Relaxed crystal structures

Ni (Fm-3m), relaxed in revTPSS:
{"group": "Fm-3m", "cell": {"a": 3.458}, "sites": [["Ni", "4a", 0, 0, 0]]}

CrP2Se6 (R3), relaxed in r2SCAN:
{"group": "R3", "cell": {"a": 6.212, "c": 20.906}, "sites": [["Cr", "3a", 0, 0, 0], ["P", "3a", 0, 0, 0.2806], ["P", "3a", 0, 0, 0.3851], ["Se", "9b", 0.01, 0.3097, 0.0803], ["Se", "9b", 0.0098, 0.7014, 0.9192]]}

Fe4Zn (R-3m), relaxed in r2SCAN:
{"group": "R-3m", "cell": {"a": 4.089, "c": 12.464}, "sites": [["Zn", "3a", 0, 0, 0], ["Fe", "6c", 0, 0, 0.2021], ["Fe", "6c", 0, 0, 0.4037]]}
